Relaxed structures: P4/mmm TiAl(110) on P-6m2 InSe(0001)

5 cells of TiAl(110) on 6 of InSe(0001), with [1-10] along [11-20]; the film is strained by +3.0% and +1.5% in the plane and −2.1% along its normal. The learned potential PET-MAD placed the film on the substrate, for up to three pairs of terminations. DFT then relaxed up to 6 Å on each side of the interface, with the rest of the substrate held and the rest of the film rigid, and the same atoms of each slab alone.

The interface (30 Al, 48 In, 48 Se and 30 Ti atoms), relaxed in r2SCAN+rVV10:
156
Lattice="4.026 0 0 0 20.9196 0 0 0 56" pbc="T T F"
Se 0.005 0.007 6.659
Se 2.018 3.493 6.659
Se 0.005 6.98 6.659
Se 2.018 10.467 6.659
Se 0.005 13.953 6.659
Se 2.018 17.44 6.659
In 0.005 2.331 7.93
In 2.018 5.817 7.93
In 0.005 9.304 7.93
In 2.018 12.79 7.93
In 0.005 16.277 7.93
In 2.018 19.764 7.93
In 0 2.324 10.72
In 2.013 5.811 10.72
In 0 9.298 10.72
In 2.013 12.784 10.72
In 0 16.271 10.72
In 2.013 19.757 10.72
Se 0 0 11.988
Se 2.013 3.487 11.988
Se 0 6.973 11.988
Se 2.013 10.46 11.988
Se 0 13.946 11.988
Se 2.013 17.433 11.988
Se 2.013 1.162 15.109
Se 0 4.649 15.109
Se 2.013 8.135 15.109
Se 0 11.622 15.109
Se 2.013 15.109 15.109
Se 0 18.595 15.109
In 0 0 16.377
In 2.013 3.487 16.377
In 0 6.973 16.377
In 2.013 10.46 16.377
In 0 13.946 16.377
In 2.013 17.433 16.377
In 0 0 19.165
In 2.013 3.487 19.165
In 0 6.973 19.165
In 2.013 10.46 19.165
In 0 13.946 19.165
In 2.013 17.433 19.165
Se 2.013 1.162 20.433
Se 0 4.649 20.433
Se 2.013 8.135 20.433
Se 0 11.622 20.433
Se 2.013 15.109 20.433
Se 0 18.595 20.433
Se 0 0 23.555
Se 2.013 3.487 23.555
Se 0 6.973 23.555
Se 2.013 10.46 23.555
Se 0 13.946 23.555
Se 2.013 17.433 23.555
In 0 2.324 24.822
In 2.013 5.811 24.822
In 0 9.298 24.822
In 2.013 12.784 24.822
In 0 16.271 24.822
In 2.013 19.757 24.822
In 0 2.324 27.61
In 2.013 5.811 27.61
In 0 9.298 27.61
In 2.013 12.784 27.61
In 0 16.271 27.61
In 2.013 19.757 27.61
Se 0 0 28.878
Se 2.013 3.487 28.878
Se 0 6.973 28.878
Se 2.013 10.46 28.878
Se 0 13.946 28.878
Se 2.013 17.433 28.878
Se 2.013 1.162 32
Se 0 4.649 32
Se 2.013 8.135 32
Se 0 11.622 32
Se 2.013 15.109 32
Se 0 18.595 32
In 0.003 0.009 33.222
In 4.024 6.932 33.232
In 2.014 10.464 33.223
In 2.011 3.477 33.345
In 0.006 13.974 33.322
In 1.978 17.465 33.369
In 4.024 2.59 35.389
In 3.656 17.67 35.797
In 3.974 6.324 36.003
In 1.953 10.019 36.025
In 3.96 14.805 36.064
In 3.97 20.572 36.161
Se 1.96 7.618 37.266
Se 3.974 11.034 37.575
Se 3.954 4.184 37.731
Se 1.952 1.042 37.981
Se 1.925 14.104 37.981
Se 1.934 17.999 38.132
Ti 1.933 3.481 39.479
Ti 1.913 11.86 39.585
Al 3.94 1.284 39.801
Ti 1.933 7.62 39.837
Al 3.938 9.724 39.775
Ti 1.916 16.017 39.812
Ti 1.922 20.072 39.767
Al 3.943 5.567 39.855
Al 3.932 13.949 39.883
Al 3.923 18.051 39.908
Ti 3.941 3.374 41.627
Al 1.928 5.467 41.62
Al 1.924 9.779 41.598
Ti 3.937 11.848 41.649
Al 1.927 1.351 41.651
Ti 3.94 7.646 41.68
Al 1.921 13.889 41.705
Ti 3.932 15.962 41.717
Ti 3.934 20.207 41.675
Al 1.92 18.078 41.759
Al 3.938 1.356 43.599
Ti 1.926 3.426 43.614
Al 3.939 5.507 43.567
Ti 1.925 7.631 43.586
Al 3.938 9.736 43.574
Ti 1.923 11.796 43.621
Al 3.936 13.883 43.617
Ti 1.923 15.991 43.638
Al 3.935 18.087 43.616
Ti 1.925 20.188 43.622
Al 1.924 1.346 45.539
Ti 3.938 3.439 45.535
Al 1.924 5.53 45.539
Ti 3.938 7.623 45.535
Al 1.924 9.714 45.539
Ti 3.938 11.807 45.535
Al 1.924 13.898 45.539
Ti 3.938 15.991 45.535
Al 1.924 18.082 45.539
Ti 3.938 20.174 45.535
Al 3.937 1.346 47.495
Ti 1.926 3.437 47.454
Al 3.937 5.53 47.495
Ti 1.926 7.621 47.454
Al 3.937 9.714 47.495
Ti 1.926 11.805 47.454
Al 3.937 13.898 47.495
Ti 1.926 15.989 47.454
Al 3.937 18.082 47.495
Ti 1.926 20.173 47.454
Al 1.923 1.344 49.393
Ti 3.935 3.439 49.37
Al 1.923 5.528 49.393
Ti 3.935 7.623 49.37
Al 1.923 9.712 49.393
Ti 3.935 11.807 49.37
Al 1.923 13.896 49.393
Ti 3.935 15.991 49.37
Al 1.923 18.08 49.393
Ti 3.935 20.175 49.37

The strained slab of P4/mmm TiAl(110) alone (30 Al and 30 Ti atoms), relaxed in r2SCAN+rVV10:
60
Lattice="4.026 0 0 0 20.9196 0 0 0 23.04" pbc="T T F"
Al 3.936 1.343 6.693
Ti 1.922 3.436 6.716
Al 3.936 5.527 6.694
Ti 1.922 7.619 6.716
Al 3.936 9.711 6.694
Ti 1.922 11.803 6.716
Al 3.936 13.895 6.694
Ti 1.922 15.988 6.716
Al 3.936 18.079 6.694
Ti 1.922 20.171 6.716
Al 1.924 1.343 8.57
Ti 3.937 3.435 8.631
Al 1.924 5.527 8.57
Ti 3.937 7.62 8.631
Al 1.924 9.711 8.57
Ti 3.937 11.803 8.631
Al 1.924 13.895 8.57
Ti 3.938 15.987 8.631
Al 1.924 18.079 8.57
Ti 3.937 20.172 8.631
Al 3.938 1.344 10.542
Al 3.938 5.528 10.542
Al 3.938 9.712 10.542
Al 3.938 13.895 10.542
Al 3.938 18.079 10.542
Ti 1.925 3.436 10.554
Ti 1.925 7.62 10.553
Ti 1.925 11.803 10.554
Ti 1.925 15.987 10.553
Ti 1.925 20.171 10.554
Al 1.925 1.343 12.478
Ti 3.939 3.436 12.474
Al 1.925 5.527 12.478
Ti 3.939 7.62 12.474
Al 1.925 9.711 12.478
Ti 3.939 11.804 12.474
Al 1.925 13.895 12.478
Ti 3.939 15.988 12.474
Al 1.925 18.079 12.478
Ti 3.939 20.172 12.474
Al 3.939 1.343 14.434
Ti 1.928 3.434 14.392
Al 3.939 5.527 14.434
Ti 1.928 7.618 14.392
Al 3.939 9.711 14.434
Ti 1.928 11.802 14.392
Al 3.939 13.895 14.434
Ti 1.928 15.986 14.392
Al 3.939 18.079 14.434
Ti 1.928 20.17 14.392
Al 1.924 1.342 16.331
Ti 3.937 3.436 16.309
Al 1.924 5.526 16.331
Ti 3.937 7.62 16.309
Al 1.924 9.71 16.331
Ti 3.937 11.804 16.309
Al 1.924 13.893 16.331
Ti 3.937 15.988 16.309
Al 1.924 18.077 16.331
Ti 3.937 20.172 16.309
